Relaxed structures from a DFT study of gaseous FeCl2; name: iron dichloride

They can include metastable forms and fragments. An ion may have rearranged or come apart. Learned potentials proposed many of the starting structures.

The neutral form of FeCl2 (2 Cl and 1 Fe atoms, quintet), relaxed in ωB97X-D3(BJ):
3
pbc="F F F"
Fe 0 0 0
Cl 1.999 -0.182 0.734
Cl -1.999 0.182 -0.734

The cation of FeCl2 (2 Cl and 1 Fe atoms, charge +1, sextet), relaxed in ωB97X-D3(BJ):
3
pbc="F F F"
Fe -0.083 0.348 0.29
Cl 1.836 -0.323 0.545
Cl -1.753 -0.025 -0.836

The anion of FeCl2 (2 Cl and 1 Fe atoms, charge -1, quartet), relaxed in ωB97X-D3(BJ):
3
pbc="F F F"
Fe 0 0 0
Cl 2.046 -0.178 0.789
Cl -2.046 0.177 -0.789
